Relaxed crystal structures

Mg2O(SO4) (Pnma), relaxed in r2SCAN+U+rVV10:
{"group": "Pnma", "cell": {"a": 7.172, "b": 6.439, "c": 7.684}, "sites": [["Mg", "4b", 0, 0, 0.5], ["Mg", "4c", 0.1426, 0.25, 0.2057], ["S", "4c", 0.8758, 0.25, 0.852], ["O", "4c", 0.7047, 0.25, 0.962], ["O", "4c", 0.0415, 0.25, 0.961], ["O", "8d", 0.8712, 0.0649, 0.739], ["O", "4c", 0.4069, 0.25, 0.135]]}

Mg2O(SO4) (I41/amd), relaxed in r2SCAN+U+rVV10:
{"group": "I4_1/amd", "origin": 2, "cell": {"a": 5.423, "c": 11.982}, "sites": [["Mg", "8c", 0, 0, 0], ["S", "4b", 0, 0.25, 0.375], ["O", "4a", 0, 0.75, 0.125], ["O", "16h", 0, 0.4754, 0.3064]]}
